Relaxed structures: Sb3AsTe3

One point defect at a time was put into Sb3AsTe3: As vacancy; Sb-on-As antisite; Te-on-Sb antisite (site 3 of 3). The perfect cell has 42 atoms. Its lattice was held, and the atoms relaxed.

A neutral As vacancy in Sb3AsTe3 (C2/m), 42-atom cell, relaxed in r2SCAN+D3(BJ):
41
Lattice="-6.3028 -3.6389 0.0047 0.0049 -7.2863 0.0024 2.0861 1.2044 27.8598" pbc="T T T"
As -2.106 -6.073 0.895
As -4.212 -2.432 0.895
As -0.004 -2.435 0.893
Sb -4.213 -7.282 2.242
Sb -2.105 -3.655 2.239
Sb 0.001 0 2.24
Te -4.209 -4.859 4.898
Te -0.005 -4.863 4.896
Te -2.108 -1.217 4.897
Sb -2.105 -6.072 6.639
Sb -4.21 -2.431 6.64
Sb -0.004 -2.434 6.637
Te -4.206 -7.289 8.656
Te -2.108 -3.646 8.654
Te -0.009 -0.005 8.655
Sb -4.21 -4.86 10.681
Sb -0.006 -4.864 10.678
Sb -2.11 -1.218 10.674
Te -2.107 -6.076 12.41
Te -4.211 -2.431 12.41
Te -0.007 -2.434 12.408
Te -4.207 -7.287 15.529
Te -2.107 -3.647 15.526
Te -0.006 -0.003 15.532
Sb -4.201 -4.863 17.276
Sb -0.005 -4.854 17.274
Sb -2.112 -1.22 17.266
Te -2.1 -6.077 19.28
Te -4.216 -2.434 19.282
Te -0.005 -2.428 19.278
Sb -4.208 -7.289 21.294
Sb -2.109 -3.647 21.291
Sb -0.006 -0.004 21.376
Te -4.162 -4.887 23.095
Te -0.005 -4.808 23.092
Te -2.156 -1.245 23.097
Sb -2.084 -6.082 25.476
Sb -4.221 -2.437 25.461
Sb -0.002 -2.411 25.473
As -4.202 -7.291 26.622
As -2.107 -3.641 26.62

A neutral As vacancy in Sb3AsTe3 (C2/m), 42-atom cell, relaxed in rVV10:
41
Lattice="-6.4689 -3.7348 0.0075 0.0027 -7.4743 0.0037 2.132 1.2309 28.0023" pbc="T T T"
As -2.168 -6.23 0.94
As -4.329 -2.499 0.941
As -0.007 -2.502 0.937
Sb -4.323 -7.475 2.311
Sb -2.164 -3.746 2.307
Sb -0.008 -0.004 2.305
Te -4.323 -4.987 4.955
Te -0.009 -4.99 4.951
Te -2.165 -1.25 4.954
Sb -2.163 -6.23 6.718
Sb -4.321 -2.495 6.718
Sb -0.006 -2.498 6.714
Te -4.32 -7.479 8.772
Te -2.165 -3.741 8.768
Te -0.01 -0.006 8.77
Sb -4.322 -4.986 10.843
Sb -0.007 -4.989 10.84
Sb -2.164 -1.249 10.832
Te -2.163 -6.233 12.596
Te -4.321 -2.495 12.596
Te -0.008 -2.497 12.593
Te -4.328 -7.481 15.471
Te -2.171 -3.747 15.467
Te -0.014 -0.008 15.472
Sb -4.324 -4.994 17.243
Sb -0.015 -4.987 17.24
Sb -2.173 -1.255 17.228
Te -2.162 -6.24 19.292
Te -4.338 -2.504 19.295
Te -0.013 -2.492 19.288
Sb -2.174 -3.746 21.349
Sb -4.329 -7.484 21.353
Sb -0.014 -0.008 21.391
Te -4.278 -5.017 23.159
Te -0.013 -4.936 23.155
Te -2.221 -1.282 23.161
Sb -2.152 -6.243 25.602
Sb -4.334 -2.502 25.587
Sb -0.011 -2.482 25.599
As -4.32 -7.482 26.798
As -2.168 -3.739 26.794

A neutral Sb-on-As antisite in Sb3AsTe3 (C2/m), 42-atom cell, relaxed in r2SCAN+D3(BJ):
42
Lattice="-6.3028 -3.6389 0.0047 0.0049 -7.2863 0.0024 2.0861 1.2044 27.8598" pbc="T T T"
As -2.102 -6.078 1.116
As -4.202 -2.426 1.116
As -0.007 -2.429 1.113
Sb -4.19 -7.291 2.443
Sb -2.102 -3.631 2.441
Sb -0.013 -0.007 2.438
Te -4.208 -4.859 4.966
Te -0.004 -4.862 4.964
Te -2.109 -1.217 4.953
Sb -2.105 -6.076 6.699
Sb -4.208 -2.43 6.698
Sb -0.007 -2.432 6.696
Te -4.206 -7.287 8.702
Te -2.106 -3.647 8.7
Te -0.006 -0.003 8.696
Sb -4.209 -4.86 10.704
Sb -0.005 -4.862 10.702
Sb -2.11 -1.218 10.7
Te -2.105 -6.075 12.428
Te -4.208 -2.429 12.427
Te -0.006 -2.432 12.425
Te -4.206 -7.288 15.404
Te -2.107 -3.646 15.402
Te -0.008 -0.004 15.398
Sb -4.207 -4.858 17.128
Sb -0.003 -4.862 17.126
Sb -2.106 -1.216 17.126
Te -2.11 -6.073 19.127
Te -4.205 -2.428 19.127
Te -0.006 -2.438 19.125
Sb -4.206 -7.288 21.142
Sb -2.107 -3.646 21.139
Sb -0.008 -0.004 21.112
Te -0.004 -4.88 22.863
Te -4.224 -4.85 22.866
Te -2.092 -1.208 22.863
Sb -2.214 -6.018 25.486
Sb -0.011 -2.555 25.483
Sb -4.112 -2.374 25.486
As -4.21 -7.29 26.861
As -2.111 -3.649 26.858
Sb -0.012 -0.007 26.941

A neutral Te-on-Sb antisite (site 3 of 3) in Sb3AsTe3 (C2/m), 42-atom cell, relaxed in r2SCAN+D3(BJ):
42
Lattice="-6.3028 -3.6389 0.0047 0.0049 -7.2863 0.0024 2.0861 1.2044 27.8598" pbc="T T T"
As -2.114 -6.087 1.04
As -4.216 -2.434 1.043
As -0.021 -2.434 1.038
Sb -4.207 -7.29 2.372
Sb -2.109 -3.645 2.369
Sb -0.013 -0.008 2.359
Te -4.234 -4.893 4.937
Te -0.047 -4.868 4.934
Te -2.158 -1.246 4.876
Sb -4.219 -2.436 6.583
Sb -2.134 -6.084 6.702
Sb -0.028 -2.453 6.7
Te -4.268 -7.281 8.645
Te -2.132 -3.703 8.643
Te -0.038 -0.022 8.704
Te -2.158 -1.246 10.565
Sb -4.224 -4.9 10.756
Sb -0.048 -4.856 10.754
Te -4.185 -2.416 12.384
Te -2.099 -5.982 12.494
Te 0.078 -2.475 12.491
Te -4.185 -7.279 15.433
Te -2.089 -3.632 15.431
Te 0.017 0.01 15.431
Sb -4.185 -4.845 17.166
Sb 0.019 -4.849 17.164
Sb -2.092 -1.208 17.172
Te -2.085 -6.061 19.181
Te -4.188 -2.418 19.172
Te 0.016 -2.422 19.179
Sb -4.188 -7.275 21.189
Sb -2.086 -3.637 21.187
Sb 0.006 0.004 21.197
Te -4.187 -4.847 22.931
Te 0.017 -4.85 22.929
Te -2.087 -1.205 22.931
Sb -2.103 -6.073 25.52
Sb -4.207 -2.429 25.522
Sb -0.003 -2.433 25.518
As -4.199 -7.283 26.85
As -2.1 -3.642 26.847
As -0.003 -0.002 26.847

A neutral Te-on-Sb antisite (site 3 of 3) in Sb3AsTe3 (C2/m), 42-atom cell, relaxed in rVV10:
42
Lattice="-6.4689 -3.7348 0.0075 0.0027 -7.4743 0.0037 2.132 1.2309 28.0023" pbc="T T T"
As -2.172 -6.242 1.072
As -4.329 -2.499 1.074
As -0.02 -2.499 1.069
Sb -4.318 -7.48 2.423
Sb -2.165 -3.739 2.419
Sb -0.016 -0.009 2.411
Te -4.339 -5.005 5.006
Te -0.033 -4.995 5.003
Te -2.197 -1.268 4.972
Sb -4.328 -2.499 6.707
Sb -2.18 -6.23 6.775
Sb -0.014 -2.512 6.771
Te -4.358 -7.47 8.795
Te -2.176 -3.779 8.791
Te -0.028 -0.016 8.831
Te -2.192 -1.266 10.784
Sb -4.329 -5.008 10.896
Sb -0.03 -4.984 10.892
Te -4.311 -2.489 12.606
Te -2.155 -6.168 12.666
Te 0.052 -2.522 12.662
Te -4.324 -7.473 15.388
Te -2.162 -3.747 15.384
Te 0.004 0.003 15.385
Sb -0.003 -4.986 17.148
Sb -4.317 -4.984 17.152
Sb -2.164 -1.25 17.153
Te -2.158 -6.229 19.198
Te -4.313 -2.49 19.192
Te -0.002 -2.494 19.194
Sb -2.162 -3.742 21.25
Sb -4.319 -7.476 21.253
Sb -0.011 -0.006 21.253
Te -4.314 -4.982 23.01
Te 0 -4.985 23.006
Te -2.157 -1.246 23.009
Sb -2.169 -6.235 25.603
Sb -4.325 -2.497 25.603
Sb -0.012 -2.501 25.599
As -0.011 -0.006 26.946
As -4.318 -7.477 26.955
As -2.163 -3.741 26.951
